Relaxed structures: Mg6FeS6O2

In Mg6FeS6O2, every Fe atom was replaced by Ru or Os. Each began in the structure of Mg6FeS6O2, and the atoms and the lattice relaxed within its symmetry.

Mg6FeS6O2 (I4/mmm), spin-polarized, unstable to distortion according to a learned potential, relaxed in HSE06 (our DFT code):
{"group": "I4/mmm", "cell": {"a": 6.997, "c": 10.09}, "sites": [["Fe", "2a", 0, 0, 0], ["Mg", "4c", 0, 0.5, 0], ["Mg", "8f", 0.25, 0.25, 0.25], ["O", "4e", 0, 0, 0.1875], ["S", "4d", 0, 0.5, 0.25], ["S", "8h", 0.241, 0.241, 0]]}

Mg6FeS6O2 (I4/mmm), spin-polarized, unstable to distortion according to a learned potential, relaxed in PBEsol (Quantum ESPRESSO):
{"group": "I4/mmm", "cell": {"a": 6.984, "c": 10.064}, "sites": [["Fe", "2a", 0, 0, 0], ["Mg", "4c", 0, 0.5, 0], ["Mg", "8f", 0.25, 0.25, 0.25], ["O", "4e", 0, 0, 0.1867], ["S", "4d", 0, 0.5, 0.25], ["S", "8h", 0.2393, 0.2393, 0]]}

Mg6FeS6O2 (I4/mmm), spin-polarized, unstable to distortion according to a learned potential, relaxed in r2SCAN (our DFT code):
{"group": "I4/mmm", "cell": {"a": 7.008, "c": 10.094}, "sites": [["Fe", "2a", 0, 0, 0], ["Mg", "4c", 0, 0.5, 0], ["Mg", "8f", 0.25, 0.25, 0.25], ["O", "4e", 0, 0, 0.1874], ["S", "4d", 0, 0.5, 0.25], ["S", "8h", 0.2412, 0.2412, 0]]}

Mg6FeS6O2 (I4/mmm), spin-polarized, unstable to distortion according to a learned potential, relaxed in TM (VASP):
{"group": "I4/mmm", "cell": {"a": 6.963, "c": 10.053}, "sites": [["Fe", "2a", 0, 0, 0], ["Mg", "4c", 0, 0.5, 0], ["Mg", "8f", 0.25, 0.25, 0.25], ["O", "4e", 0, 0, 0.1898], ["S", "4d", 0, 0.5, 0.25], ["S", "8h", 0.242, 0.242, 0]]}

Mg6RuS6O2 (I4/mmm), spin-polarized, unstable to distortion according to a learned potential, relaxed in PBEsol (Quantum ESPRESSO):
{"group": "I4/mmm", "cell": {"a": 7.016, "c": 10.113}, "sites": [["Mg", "4c", 0, 0.5, 0], ["Mg", "8f", 0.25, 0.25, 0.25], ["O", "4e", 0, 0, 0.196], ["Ru", "2a", 0, 0, 0], ["S", "4d", 0, 0.5, 0.25], ["S", "8h", 0.2446, 0.2446, 0]]}

Mg6RuS6O2 (I4/mmm), spin-polarized, unstable to distortion according to a learned potential, relaxed in r2SCAN (our DFT code):
{"group": "I4/mmm", "cell": {"a": 7.046, "c": 10.142}, "sites": [["Mg", "4c", 0, 0.5, 0], ["Mg", "8f", 0.25, 0.25, 0.25], ["O", "4e", 0, 0, 0.1962], ["Ru", "2a", 0, 0, 0], ["S", "4d", 0, 0.5, 0.25], ["S", "8h", 0.2457, 0.2457, 0]]}

Mg6RuS6O2 (I4/mmm), spin-polarized, unstable to distortion according to a learned potential, relaxed in TM (VASP):
{"group": "I4/mmm", "cell": {"a": 6.997, "c": 10.098}, "sites": [["Mg", "4c", 0, 0.5, 0], ["Mg", "8f", 0.25, 0.25, 0.25], ["O", "4e", 0, 0, 0.1991], ["Ru", "2a", 0, 0, 0], ["S", "4d", 0, 0.5, 0.25], ["S", "8h", 0.2473, 0.2473, 0]]}

Mg6OsS6O2 (I4/mmm), spin-polarized, unstable to distortion according to a learned potential, relaxed in PBEsol (Quantum ESPRESSO):
{"group": "I4/mmm", "cell": {"a": 7.019, "c": 10.133}, "sites": [["Mg", "4c", 0, 0.5, 0], ["Mg", "8f", 0.25, 0.25, 0.25], ["O", "4e", 0, 0, 0.1973], ["Os", "2a", 0, 0, 0], ["S", "4d", 0, 0.5, 0.25], ["S", "8h", 0.2438, 0.2438, 0]]}

Mg6OsS6O2 (I4/mmm), spin-polarized, unstable to distortion according to a learned potential, relaxed in r2SCAN (our DFT code):
{"group": "I4/mmm", "cell": {"a": 7.047, "c": 10.16}, "sites": [["Mg", "4c", 0, 0.5, 0], ["Mg", "8f", 0.25, 0.25, 0.25], ["O", "4e", 0, 0, 0.1974], ["Os", "2a", 0, 0, 0], ["S", "4d", 0, 0.5, 0.25], ["S", "8h", 0.2447, 0.2447, 0]]}

Mg6OsS6O2 (I4/mmm), spin-polarized, unstable to distortion according to a learned potential, relaxed in TM (VASP):
{"group": "I4/mmm", "cell": {"a": 6.997, "c": 10.112}, "sites": [["Mg", "4c", 0, 0.5, 0], ["Mg", "8f", 0.25, 0.25, 0.25], ["O", "4e", 0, 0, 0.2002], ["Os", "2a", 0, 0, 0], ["S", "4d", 0, 0.5, 0.25], ["S", "8h", 0.2463, 0.2463, 0]]}
